Relaxed structures: Fm-3m PbS(100) on P-4m2 InGaAs2(100) [zincblende (110)]

4 cells of PbS(100) on 3 of InGaAs2(100), with [001] along [001]; the film is strained by +4.2% and −0.3% in the plane and −0.4% along its normal. The learned potential PET-MAD placed the film on the substrate, for up to three pairs of terminations. DFT then relaxed up to 6 Å on each side of the interface, with the rest of the substrate held and the rest of the film rigid, and the same atoms of each slab alone.

The interface (36 As, 18 Ga, 18 In, 32 Pb and 32 S atoms), relaxed in r2SCAN+rVV10:
136
Lattice="0 5.929 0 -12.3861 0 0 0 0 60.48" pbc="T T F"
As -8.261 1.472 6.869
As -4.133 1.472 6.869
As -0.004 1.472 6.869
Ga -10.325 2.571 7.637
Ga -6.197 2.571 7.637
Ga -2.068 2.571 7.637
In -8.256 0.029 9.104
In -4.128 0.029 9.104
In 0.001 0.029 9.104
As -10.323 4.346 9.298
As -6.194 4.346 9.298
As -2.065 4.346 9.298
As -12.384 1.565 11.274
As -8.255 1.565 11.274
As -4.127 1.565 11.274
Ga -10.32 2.944 11.34
Ga -6.191 2.944 11.34
Ga -2.063 2.944 11.34
In -8.257 0 13.375
In -4.129 0 13.375
In 0 0 13.375
As -10.322 4.327 13.375
As -6.193 4.327 13.375
As -2.064 4.327 13.375
As -8.257 1.602 15.44
As -4.129 1.602 15.44
As 0 1.602 15.44
Ga -10.322 2.965 15.44
Ga -6.193 2.965 15.44
Ga -2.064 2.965 15.44
In -8.257 0 17.504
In -4.129 0 17.504
In 0 0 17.504
As -10.322 4.327 17.504
As -6.193 4.327 17.504
As -2.064 4.327 17.504
As -8.257 1.602 19.568
As -4.129 1.602 19.568
As 0 1.602 19.568
Ga -10.322 2.965 19.568
Ga -6.193 2.965 19.568
Ga -2.064 2.965 19.568
In -8.257 0 21.633
In -4.129 0 21.633
In 0 0 21.633
As -10.322 4.327 21.633
As -6.193 4.327 21.633
As -2.064 4.327 21.633
As -8.257 1.602 23.697
As -4.129 1.602 23.697
As 0 1.602 23.697
Ga -10.322 2.965 23.697
Ga -6.193 2.965 23.697
Ga -2.064 2.965 23.697
As -6.186 4.331 25.743
As -2.073 4.341 25.732
In -4.125 0.029 25.803
In -0.014 0.023 25.782
As -10.336 4.323 25.754
In -8.264 5.915 25.751
As -8.248 1.6 27.837
Ga -10.329 2.955 27.819
Ga -6.161 2.969 27.799
As -4.115 1.619 27.9
As -0.05 1.667 27.859
Ga -2.12 3.098 27.861
In -8.266 5.549 29.506
In -0.023 5.608 29.515
As -6.161 4.145 29.921
In -4.18 5.831 29.889
As -10.354 4.12 29.975
As -2.12 4.207 30.04
S -4.659 0.544 32.416
Pb -5.194 3.297 32.712
S -11.064 0.36 32.917
Pb -8.308 0.354 32.9
Pb -1.877 0.398 32.946
Pb -11.248 3.262 32.949
S -7.964 3.12 33.02
S -1.647 3.168 33.118
S -8.155 0.226 35.666
S -2.011 0.246 35.761
Pb -11.099 0.289 35.796
S -11.028 3.242 35.843
Pb -8.052 3.227 35.776
S -4.89 3.196 35.798
Pb -1.911 3.24 35.806
Pb -4.872 0.301 35.877
S -11.101 0.263 38.808
Pb -8.004 0.263 38.808
S -4.907 0.263 38.808
Pb -1.811 0.263 38.808
Pb -11.101 3.227 38.808
S -8.004 3.227 38.808
Pb -4.907 3.227 38.808
S -1.811 3.227 38.808
Pb -11.101 0.263 41.768
S -8.004 0.263 41.768
Pb -4.907 0.263 41.768
S -1.811 0.263 41.768
S -11.101 3.227 41.768
Pb -8.004 3.227 41.768
S -4.907 3.227 41.768
Pb -1.811 3.227 41.768
S -11.101 0.263 44.729
Pb -8.004 0.263 44.729
S -4.907 0.263 44.729
Pb -1.811 0.263 44.729
Pb -11.101 3.227 44.729
S -8.004 3.227 44.729
Pb -4.907 3.227 44.729
S -1.811 3.227 44.729
Pb -11.101 0.263 47.689
S -8.004 0.263 47.689
Pb -4.907 0.263 47.689
S -1.811 0.263 47.689
S -11.101 3.227 47.689
Pb -8.004 3.227 47.689
S -4.907 3.227 47.689
Pb -1.811 3.227 47.689
S -11.062 0.258 50.818
Pb -7.994 0.262 50.775
S -4.869 0.258 50.818
Pb -1.801 0.262 50.775
Pb -11.091 3.226 50.775
S -7.966 3.222 50.818
Pb -4.897 3.226 50.775
S -1.773 3.222 50.818
S -7.83 0.26 53.544
S -1.637 0.26 53.544
S -10.926 3.224 53.544
S -4.733 3.224 53.544
Pb -11.244 0.258 53.584
Pb -5.051 0.258 53.584
Pb -8.147 3.222 53.584
Pb -1.954 3.222 53.584

The strained slab of Fm-3m PbS(100) alone (32 Pb and 32 S atoms), relaxed in r2SCAN+rVV10:
64
Lattice="0 5.929 0 -12.3861 0 0 0 0 34.56" pbc="T T F"
S -11.292 0.273 6.991
Pb -7.886 0.274 6.969
S -5.1 0.272 6.99
Pb -1.693 0.269 6.968
Pb -11.248 3.238 6.965
S -7.839 3.239 6.99
Pb -5.056 3.235 6.965
S -1.646 3.235 6.991
S -8.082 0.276 9.739
S -1.889 0.272 9.738
S -11.041 3.237 9.735
S -4.851 3.238 9.736
Pb -11.088 0.274 9.766
Pb -4.895 0.275 9.764
Pb -8.052 3.24 9.766
Pb -1.858 3.236 9.767
S -11.122 0.276 12.838
Pb -8.026 0.276 12.838
S -4.929 0.276 12.838
Pb -1.833 0.276 12.838
Pb -11.122 3.24 12.838
S -8.026 3.24 12.838
Pb -4.929 3.24 12.838
S -1.833 3.24 12.838
Pb -11.122 0.276 15.798
S -8.026 0.276 15.798
Pb -4.929 0.276 15.798
S -1.833 0.276 15.798
S -11.122 3.24 15.798
Pb -8.026 3.24 15.798
S -4.929 3.24 15.798
Pb -1.833 3.24 15.798
S -11.122 0.276 18.759
Pb -8.026 0.276 18.759
S -4.929 0.276 18.759
Pb -1.833 0.276 18.759
Pb -11.122 3.24 18.759
S -8.026 3.24 18.759
Pb -4.929 3.24 18.759
S -1.833 3.24 18.759
Pb -11.122 0.276 21.719
S -8.026 0.276 21.719
Pb -4.929 0.276 21.719
S -1.833 0.276 21.719
S -11.122 3.24 21.719
Pb -8.026 3.24 21.719
S -4.929 3.24 21.719
Pb -1.833 3.24 21.719
S -11.084 0.271 24.848
Pb -8.016 0.275 24.805
S -4.891 0.271 24.848
Pb -1.823 0.275 24.805
Pb -11.112 3.239 24.805
S -7.987 3.235 24.848
Pb -4.919 3.239 24.805
S -1.794 3.235 24.848
Pb -11.265 0.271 27.614
S -7.851 0.273 27.574
Pb -5.072 0.271 27.614
S -1.658 0.273 27.574
S -10.948 3.238 27.574
Pb -8.169 3.235 27.614
S -4.755 3.238 27.574
Pb -1.976 3.235 27.614

The interface (36 As, 18 Ga, 18 In, 32 Pb and 32 S atoms), relaxed in r2SCAN+rVV10:
136
Lattice="0 5.929 0 -12.3861 0 0 0 0 60.48" pbc="T T F"
As -10.328 4.101 6.864
As -6.199 4.101 6.864
As -2.07 4.101 6.864
In -8.263 5.509 7.502
In -4.135 5.509 7.502
In -0.006 5.509 7.502
As -8.257 1.605 9.111
As -4.128 1.605 9.111
As 0 1.605 9.111
Ga -10.32 2.978 9.064
Ga -6.192 2.978 9.064
Ga -2.063 2.978 9.064
As -10.321 4.307 11.18
As -6.193 4.307 11.18
As -2.064 4.307 11.18
In -8.256 5.923 11.203
In -4.128 5.923 11.203
In 0.001 5.923 11.203
As -8.257 1.602 13.252
As -4.129 1.602 13.252
As 0 1.602 13.252
Ga -10.322 2.965 13.252
Ga -6.193 2.965 13.252
Ga -2.064 2.965 13.252
In -8.257 0 15.316
In -4.129 0 15.316
In 0 0 15.316
As -10.322 4.327 15.316
As -6.193 4.327 15.316
As -2.064 4.327 15.316
As -8.257 1.602 17.381
As -4.129 1.602 17.381
As 0 1.602 17.381
Ga -10.322 2.965 17.381
Ga -6.193 2.965 17.381
Ga -2.064 2.965 17.381
In -8.257 0 19.445
In -4.129 0 19.445
In 0 0 19.445
As -10.322 4.327 19.445
As -6.193 4.327 19.445
As -2.064 4.327 19.445
As -8.257 1.602 21.509
As -4.129 1.602 21.509
As 0 1.602 21.509
Ga -10.322 2.965 21.509
Ga -6.193 2.965 21.509
Ga -2.064 2.965 21.509
In -8.257 0 23.574
In -4.129 0 23.574
In 0 0 23.574
As -10.322 4.327 23.574
As -6.193 4.327 23.574
As -2.064 4.327 23.574
Ga -10.317 2.929 25.595
Ga -2.064 2.952 25.607
As -12.383 1.571 25.67
As -8.245 1.584 25.665
As -4.127 1.59 25.661
Ga -6.18 2.979 25.655
As -10.296 4.307 27.649
As -2.088 4.388 27.627
As -6.163 4.357 27.722
In -4.155 0.094 27.832
In -12.362 5.909 27.786
In -8.226 5.926 27.771
Ga -10.336 2.539 29.32
Ga -2.083 2.601 29.263
Ga -6.188 2.922 29.737
As -8.225 1.492 29.919
As -4.117 1.534 30.038
As -0.032 1.451 29.99
S -6.483 3.772 31.934
Pb -7.2 0.454 32.558
Pb -10.249 3.293 32.925
Pb -3.771 3.438 32.866
S -9.901 0.131 32.992
Pb -0.763 0.341 32.98
S -0.59 3.343 32.974
S -3.521 0.231 33.083
S -10.105 3.201 35.719
S -3.979 3.224 35.727
S -6.814 0.204 35.813
Pb -9.963 0.266 35.785
Pb -3.852 0.297 35.783
S -0.553 0.303 35.849
Pb -0.646 3.275 35.818
Pb -6.805 3.296 35.945
S -9.928 0.273 38.805
Pb -6.831 0.273 38.805
S -3.734 0.273 38.805
Pb -0.638 0.273 38.805
Pb -9.928 3.238 38.805
S -6.831 3.238 38.805
Pb -3.734 3.238 38.805
S -0.638 3.238 38.805
Pb -9.928 0.273 41.766
S -6.831 0.273 41.766
Pb -3.734 0.273 41.766
S -0.638 0.273 41.766
S -9.928 3.238 41.766
Pb -6.831 3.238 41.766
S -3.734 3.238 41.766
Pb -0.638 3.238 41.766
S -9.928 0.273 44.726
Pb -6.831 0.273 44.726
S -3.734 0.273 44.726
Pb -0.638 0.273 44.726
Pb -9.928 3.238 44.726
S -6.831 3.238 44.726
Pb -3.734 3.238 44.726
S -0.638 3.238 44.726
Pb -9.928 0.273 47.686
S -6.831 0.273 47.686
Pb -3.734 0.273 47.686
S -0.638 0.273 47.686
S -9.928 3.238 47.686
Pb -6.831 3.238 47.686
S -3.734 3.238 47.686
Pb -0.638 3.238 47.686
S -9.889 0.268 50.816
Pb -6.821 0.272 50.773
S -3.696 0.268 50.816
Pb -0.628 0.272 50.773
Pb -9.918 3.237 50.773
S -6.793 3.233 50.816
Pb -3.725 3.237 50.773
S -0.6 3.233 50.816
S -6.657 0.271 53.542
S -0.464 0.271 53.542
S -9.753 3.235 53.542
S -3.56 3.235 53.542
Pb -10.071 0.268 53.581
Pb -3.878 0.268 53.581
Pb -6.974 3.233 53.581
Pb -0.781 3.233 53.581
